Relaxed structures from a DFT study of Ta(cyclo[CCHCHCHCH])(CO)4 adsorbed on Al-terminated Al3Ta(110)

They can include metastable forms and reference structures, such as a clean host or a free molecule. Learned potentials proposed many of the starting structures, and made any amorphous part.

A slab (Al88C9H4O4Ta25), relaxed in rev-vdW-DF2 with the first 64 atoms held:
130
Lattice="13.8361 0 0 -3.2695 13.4442 0 0 0 25" pbc="T T F"
Al 2.39 0.84 6
Al 9.308 0.84 6
Al 0.252 2.521 6
Al 7.17 2.521 6
Al 5.032 4.201 6
Al 11.95 4.201 6
Al 2.893 5.882 6
Al 9.811 5.882 6
Al 0.755 7.562 6
Al 7.673 7.562 6
Al -1.383 9.243 6
Al 5.535 9.243 6
Al 3.397 10.923 6
Al 10.315 10.923 6
Al 1.259 12.604 6
Al 8.177 12.604 6
Al 0 0 7.36
Ta 6.918 0 7.36
Al 4.78 1.681 7.36
Ta 11.698 1.681 7.36
Ta 2.642 3.361 7.36
Al 9.56 3.361 7.36
Al 0.503 5.042 7.36
Ta 7.421 5.042 7.36
Ta -1.635 6.722 7.36
Al 5.283 6.722 7.36
Ta 3.145 8.403 7.36
Al 10.063 8.403 7.36
Al 1.007 10.083 7.36
Ta 7.925 10.083 7.36
Ta -1.131 11.764 7.36
Al 5.787 11.764 7.36
Al 2.39 0.84 8.72
Al 9.308 0.84 8.72
Al 0.252 2.521 8.72
Al 7.17 2.521 8.72
Al 5.032 4.201 8.72
Al 11.95 4.201 8.72
Al 2.893 5.882 8.72
Al 9.811 5.882 8.72
Al 0.755 7.562 8.72
Al 7.673 7.562 8.72
Al -1.383 9.243 8.72
Al 5.535 9.243 8.72
Al 3.397 10.923 8.72
Al 10.315 10.923 8.72
Al 1.259 12.604 8.72
Al 8.177 12.604 8.72
Ta 0 0 10.079
Al 6.918 0 10.079
Ta 4.78 1.681 10.079
Al 11.698 1.681 10.079
Al 2.642 3.361 10.079
Ta 9.56 3.361 10.079
Ta 0.503 5.042 10.079
Al 7.421 5.042 10.079
Al -1.635 6.722 10.079
Ta 5.283 6.722 10.079
Al 3.145 8.403 10.079
Ta 10.063 8.403 10.079
Ta 1.007 10.083 10.079
Al 7.925 10.083 10.079
Al -1.131 11.764 10.079
Ta 5.787 11.764 10.079
Al 2.388 0.839 11.411
Al 9.305 0.845 11.416
Al 0.254 2.522 11.413
Al 7.171 2.522 11.415
Al 5.036 4.205 11.412
Al 11.959 4.207 11.441
Al 2.898 5.882 11.414
Al 9.821 5.887 11.417
Al 7.667 7.575 11.425
Al -1.39 9.24 11.418
Al 5.528 9.245 11.411
Al 3.397 10.924 11.416
Al 10.307 10.938 11.432
Al 1.259 12.608 11.412
Al 8.169 12.611 11.41
Al 0.753 7.546 11.466
Ta 7.88 10.121 12.743
Ta 11.712 1.672 12.793
Ta 2.668 3.352 12.773
Ta 7.422 5.043 12.773
Ta 3.15 8.39 12.786
Al 10.022 8.463 12.792
Ta -1.133 11.763 12.754
Ta 3.644 13.438 12.802
Ta 12.133 6.673 12.905
Al 4.789 1.679 13.006
Al 9.579 3.354 12.984
Al 0.531 5.039 12.995
Al 5.297 6.723 13.036
Al 1.015 10.067 12.969
Al 5.775 11.78 13.014
Al -3.262 13.426 13.028
Al 2.413 0.809 14.046
Al 0.337 2.469 14.041
Al 2.923 5.869 14.05
Al 5.519 9.26 14.045
Al 1.247 12.588 14.048
Al 9.314 0.845 14.061
Al 7.178 2.525 14.055
Al 5.053 4.202 14.052
Al 9.614 5.861 14.117
Al 7.706 7.659 14.104
Al -1.344 9.383 14.12
Al 3.391 10.912 14.064
Al 10.287 10.875 14.127
Al 8.179 12.604 14.053
Al 12.08 4.035 14.156
Al 0.804 7.546 14.232
C 11.642 6.096 14.877
Ta 10.488 8.058 15.539
O 11.91 5.031 15.669
C -1.074 8.735 16.033
C 0.057 7.768 16.215
H -0.134 6.691 16.323
C 8.659 7.505 16.335
C 9.944 9.717 16.7
C -0.641 9.911 16.697
H -1.188 10.855 16.703
O 7.723 7.207 16.992
C 1.038 8.415 17.034
C 11.094 7.119 17.291
C 0.629 9.72 17.293
H 1.962 7.953 17.384
O 9.604 10.558 17.429
H 1.188 10.47 17.851
O 11.422 6.586 18.256

A slab (Al88C9H4O4Ta25), relaxed in rev-vdW-DF2 with the first 64 atoms held:
130
Lattice="13.8361 0 0 -3.2695 13.4442 0 0 0 25" pbc="T T F"
Al 2.39 0.84 6
Al 9.308 0.84 6
Al 0.252 2.521 6
Al 7.17 2.521 6
Al 5.032 4.201 6
Al 11.95 4.201 6
Al 2.893 5.882 6
Al 9.811 5.882 6
Al 0.755 7.562 6
Al 7.673 7.562 6
Al -1.383 9.243 6
Al 5.535 9.243 6
Al 3.397 10.923 6
Al 10.315 10.923 6
Al 1.259 12.604 6
Al 8.177 12.604 6
Al 0 0 7.36
Ta 6.918 0 7.36
Al 4.78 1.681 7.36
Ta 11.698 1.681 7.36
Ta 2.642 3.361 7.36
Al 9.56 3.361 7.36
Al 0.503 5.042 7.36
Ta 7.421 5.042 7.36
Ta -1.635 6.722 7.36
Al 5.283 6.722 7.36
Ta 3.145 8.403 7.36
Al 10.063 8.403 7.36
Al 1.007 10.083 7.36
Ta 7.925 10.083 7.36
Ta -1.131 11.764 7.36
Al 5.787 11.764 7.36
Al 2.39 0.84 8.72
Al 9.308 0.84 8.72
Al 0.252 2.521 8.72
Al 7.17 2.521 8.72
Al 5.032 4.201 8.72
Al 11.95 4.201 8.72
Al 2.893 5.882 8.72
Al 9.811 5.882 8.72
Al 0.755 7.562 8.72
Al 7.673 7.562 8.72
Al -1.383 9.243 8.72
Al 5.535 9.243 8.72
Al 3.397 10.923 8.72
Al 10.315 10.923 8.72
Al 1.259 12.604 8.72
Al 8.177 12.604 8.72
Ta 0 0 10.079
Al 6.918 0 10.079
Ta 4.78 1.681 10.079
Al 11.698 1.681 10.079
Al 2.642 3.361 10.079
Ta 9.56 3.361 10.079
Ta 0.503 5.042 10.079
Al 7.421 5.042 10.079
Al -1.635 6.722 10.079
Ta 5.283 6.722 10.079
Al 3.145 8.403 10.079
Ta 10.063 8.403 10.079
Ta 1.007 10.083 10.079
Al 7.925 10.083 10.079
Al -1.131 11.764 10.079
Ta 5.787 11.764 10.079
Al 2.394 0.842 11.406
Al 9.294 0.832 11.437
Al 0.248 2.516 11.412
Al 7.158 2.513 11.434
Al 5.03 4.203 11.407
Al 11.943 4.196 11.416
Al 2.896 5.884 11.408
Al 9.813 5.874 11.415
Al 0.754 7.554 11.409
Al 7.679 7.559 11.411
Al -1.385 9.238 11.415
Al 5.548 9.239 11.444
Al 3.412 10.925 11.427
Al 10.324 10.928 11.4
Al 8.175 12.59 11.427
Al 1.268 12.616 11.463
Ta 3.143 8.396 12.743
Ta 7.996 10.053 12.733
Ta 11.683 1.658 12.783
Ta 2.616 3.374 12.773
Ta 7.404 5.058 12.788
Ta -1.63 6.719 12.8
Ta -1.119 11.776 12.772
Ta 6.969 0.057 12.925
Al 0.991 10.082 12.947
Al 5.862 11.715 12.882
Al 0.024 0.013 12.985
Al 4.745 1.689 12.979
Al 9.527 3.349 12.993
Al 0.489 5.035 13.008
Al 5.28 6.759 13.025
Al 10.082 8.377 13.009
Al 2.352 0.861 14.042
Al 4.944 4.269 14.03
Al 2.869 5.916 14.041
Al 0.766 7.571 14.041
Al 7.674 7.587 14.049
Al 10.371 10.868 14.014
Al 0.221 2.518 14.055
Al 7.035 2.712 14.129
Al 11.934 4.184 14.054
Al 9.799 5.873 14.059
Al -1.359 9.246 14.065
Al 5.561 9.328 14.143
Al 3.307 10.751 14.13
Al 8.331 12.56 14.144
Al 9.487 0.808 14.181
Al 1.18 12.616 14.218
C 7.341 0.676 14.918
Ta 5.069 12.185 15.617
O 7.087 1.764 15.674
C 6.983 12.596 15.944
C 2.838 11.405 16.031
O 8.216 12.655 16.11
C 1.759 12.421 16.237
H 5.261 0.043 16.359
H 2.839 9.259 16.624
C 2.339 10.23 16.648
C 5.666 10.564 16.832
C 0.738 11.801 17.024
C 1.076 10.467 17.239
H -0.159 12.3 17.391
C 4.602 13.168 17.398
O 6.072 9.757 17.559
H 0.476 9.732 17.774
O 7.612 0.289 18.365

A slab (Al88C9H4O4Ta25), relaxed in rev-vdW-DF2 with the first 64 atoms held:
130
Lattice="13.8361 0 0 -3.2695 13.4442 0 0 0 25" pbc="T T F"
Al 2.39 0.84 6
Al 9.308 0.84 6
Al 0.252 2.521 6
Al 7.17 2.521 6
Al 5.032 4.201 6
Al 11.95 4.201 6
Al 2.893 5.882 6
Al 9.811 5.882 6
Al 0.755 7.562 6
Al 7.673 7.562 6
Al -1.383 9.243 6
Al 5.535 9.243 6
Al 3.397 10.923 6
Al 10.315 10.923 6
Al 1.259 12.604 6
Al 8.177 12.604 6
Al 0 0 7.36
Ta 6.918 0 7.36
Al 4.78 1.681 7.36
Ta 11.698 1.681 7.36
Ta 2.642 3.361 7.36
Al 9.56 3.361 7.36
Al 0.503 5.042 7.36
Ta 7.421 5.042 7.36
Ta -1.635 6.722 7.36
Al 5.283 6.722 7.36
Ta 3.145 8.403 7.36
Al 10.063 8.403 7.36
Al 1.007 10.083 7.36
Ta 7.925 10.083 7.36
Ta -1.131 11.764 7.36
Al 5.787 11.764 7.36
Al 2.39 0.84 8.72
Al 9.308 0.84 8.72
Al 0.252 2.521 8.72
Al 7.17 2.521 8.72
Al 5.032 4.201 8.72
Al 11.95 4.201 8.72
Al 2.893 5.882 8.72
Al 9.811 5.882 8.72
Al 0.755 7.562 8.72
Al 7.673 7.562 8.72
Al -1.383 9.243 8.72
Al 5.535 9.243 8.72
Al 3.397 10.923 8.72
Al 10.315 10.923 8.72
Al 1.259 12.604 8.72
Al 8.177 12.604 8.72
Ta 0 0 10.079
Al 6.918 0 10.079
Ta 4.78 1.681 10.079
Al 11.698 1.681 10.079
Al 2.642 3.361 10.079
Ta 9.56 3.361 10.079
Ta 0.503 5.042 10.079
Al 7.421 5.042 10.079
Al -1.635 6.722 10.079
Ta 5.283 6.722 10.079
Al 3.145 8.403 10.079
Ta 10.063 8.403 10.079
Ta 1.007 10.083 10.079
Al 7.925 10.083 10.079
Al -1.131 11.764 10.079
Ta 5.787 11.764 10.079
Al 2.389 0.84 11.416
Al 9.316 0.826 11.432
Al 0.259 2.519 11.411
Al 7.177 2.523 11.417
Al 11.956 4.188 11.425
Al 2.889 5.881 11.414
Al 9.802 5.877 11.418
Al 0.75 7.559 11.412
Al 7.664 7.557 11.441
Al -1.384 9.241 11.415
Al 5.533 9.242 11.413
Al 3.399 10.925 11.411
Al 10.317 10.919 11.416
Al 1.258 12.6 11.412
Al 8.184 12.596 11.41
Al 5.034 4.217 11.465
Ta 11.743 1.643 12.743
Ta 6.92 0 12.753
Al 9.601 3.301 12.792
Ta 2.637 3.374 12.786
Ta -1.635 6.721 12.774
Ta 3.119 8.412 12.773
Ta 7.911 10.091 12.794
Ta -1.127 11.769 12.802
Ta 7.489 5.09 12.905
Al 4.771 1.696 12.969
Al 0.49 5.041 13.036
Al 5.256 6.724 12.995
Al 10.044 8.409 12.985
Al 0.998 10.085 13.006
Al 5.78 11.781 13.028
Al -3.258 13.428 13.014
Al 0.267 2.503 14.045
Al 2.865 5.894 14.05
Al 5.45 9.294 14.041
Al 3.374 10.954 14.046
Al 1.27 12.62 14.048
Al 2.396 0.852 14.064
Al 9.336 0.888 14.127
Al 7.132 2.379 14.118
Al 11.917 4.105 14.104
Al 10.009 5.903 14.119
Al 0.734 7.562 14.052
Al -1.391 9.239 14.055
Al 10.309 10.918 14.061
Al 8.174 12.604 14.052
Al 4.984 4.217 14.231
Al 7.543 7.727 14.157
C 7.979 5.666 14.878
Ta 9.133 3.705 15.54
O 7.71 6.731 15.671
C 6.86 3.024 16.032
C 5.727 3.986 16.216
C 10.964 4.252 16.336
H 5.913 5.064 16.329
H 6.974 0.897 16.683
C 6.425 1.841 16.682
C 9.671 2.043 16.7
C 4.741 3.33 17.02
O 11.901 4.546 16.993
C 5.15 2.023 17.268
C 8.531 4.643 17.293
O 10.007 1.201 17.428
H 3.812 3.785 17.366
H 4.588 1.265 17.813
O 8.206 5.175 18.259

A slab (Al88C9H4O4Ta25), relaxed in rev-vdW-DF2 with the first 64 atoms held:
130
Lattice="13.8361 0 0 -3.2695 13.4442 0 0 0 25" pbc="T T F"
Al 2.39 0.84 6
Al 9.308 0.84 6
Al 0.252 2.521 6
Al 7.17 2.521 6
Al 5.032 4.201 6
Al 11.95 4.201 6
Al 2.893 5.882 6
Al 9.811 5.882 6
Al 0.755 7.562 6
Al 7.673 7.562 6
Al -1.383 9.243 6
Al 5.535 9.243 6
Al 3.397 10.923 6
Al 10.315 10.923 6
Al 1.259 12.604 6
Al 8.177 12.604 6
Al 0 0 7.36
Ta 6.918 0 7.36
Al 4.78 1.681 7.36
Ta 11.698 1.681 7.36
Ta 2.642 3.361 7.36
Al 9.56 3.361 7.36
Al 0.503 5.042 7.36
Ta 7.421 5.042 7.36
Ta -1.635 6.722 7.36
Al 5.283 6.722 7.36
Ta 3.145 8.403 7.36
Al 10.063 8.403 7.36
Al 1.007 10.083 7.36
Ta 7.925 10.083 7.36
Ta -1.131 11.764 7.36
Al 5.787 11.764 7.36
Al 2.39 0.84 8.72
Al 9.308 0.84 8.72
Al 0.252 2.521 8.72
Al 7.17 2.521 8.72
Al 5.032 4.201 8.72
Al 11.95 4.201 8.72
Al 2.893 5.882 8.72
Al 9.811 5.882 8.72
Al 0.755 7.562 8.72
Al 7.673 7.562 8.72
Al -1.383 9.243 8.72
Al 5.535 9.243 8.72
Al 3.397 10.923 8.72
Al 10.315 10.923 8.72
Al 1.259 12.604 8.72
Al 8.177 12.604 8.72
Ta 0 0 10.079
Al 6.918 0 10.079
Ta 4.78 1.681 10.079
Al 11.698 1.681 10.079
Al 2.642 3.361 10.079
Ta 9.56 3.361 10.079
Ta 0.503 5.042 10.079
Al 7.421 5.042 10.079
Al -1.635 6.722 10.079
Ta 5.283 6.722 10.079
Al 3.145 8.403 10.079
Ta 10.063 8.403 10.079
Ta 1.007 10.083 10.079
Al 7.925 10.083 10.079
Al -1.131 11.764 10.079
Ta 5.787 11.764 10.079
Al 2.389 0.845 11.417
Al 9.315 0.848 11.435
Al 0.25 2.52 11.416
Al 7.178 2.537 11.394
Al 2.887 5.877 11.419
Al 9.813 5.871 11.447
Al 0.749 7.555 11.418
Al 7.673 7.56 11.381
Al -1.388 9.236 11.418
Al 5.534 9.241 11.41
Al 3.401 10.924 11.413
Al 10.316 10.919 11.414
Al 1.26 12.609 11.415
Al 8.178 12.606 11.415
Al 5.034 4.204 11.471
Al 11.944 4.195 11.459
Ta 7.42 5.068 12.724
Ta 6.934 0.018 12.77
Ta 11.708 1.667 12.772
Ta 2.643 3.367 12.801
Ta 12.19 6.704 12.772
Ta 3.138 8.402 12.787
Ta 7.925 10.082 12.79
Ta -1.127 11.764 12.795
Al 9.569 3.364 12.926
Al 4.773 1.697 12.998
Al 0.482 5.026 13.039
Al 5.261 6.708 12.973
Al 10.047 8.365 13.037
Al 1.003 10.079 13.013
Al 5.795 11.775 13.029
Al -3.26 13.438 12.996
Al 0.24 2.505 14.045
Al 7.138 2.47 14.022
Al 7.623 7.556 13.982
Al 5.517 9.243 14.043
Al 3.397 10.944 14.047
Al 10.326 10.913 14.049
Al 8.205 12.605 14.044
Al 2.394 0.843 14.064
Al 2.896 5.88 14.064
Al 0.732 7.549 14.051
Al -1.389 9.209 14.053
Al 1.282 12.612 14.052
Al 9.354 0.805 14.188
Al 5.106 4.246 14.216
Al 11.927 4.214 14.242
Al 9.734 5.846 14.199
C 8.401 2.483 15.934
Ta 7.56 4.303 15.971
O 9.055 1.434 16.053
C 9.793 5.13 16.165
H 10.919 3.17 16.335
C 10.985 4.26 16.276
C 10.261 6.4 16.637
C 5.791 3.474 16.711
C 6.856 6.246 16.657
H 9.652 7.308 16.677
C 12.048 5.013 16.865
C 11.609 6.327 17.049
H -0.804 4.621 17.128
O 6.411 7.17 17.189
O 4.912 2.962 17.289
H -1.631 7.153 17.436
C 8.02 4.068 17.999
O 8.258 3.84 19.103
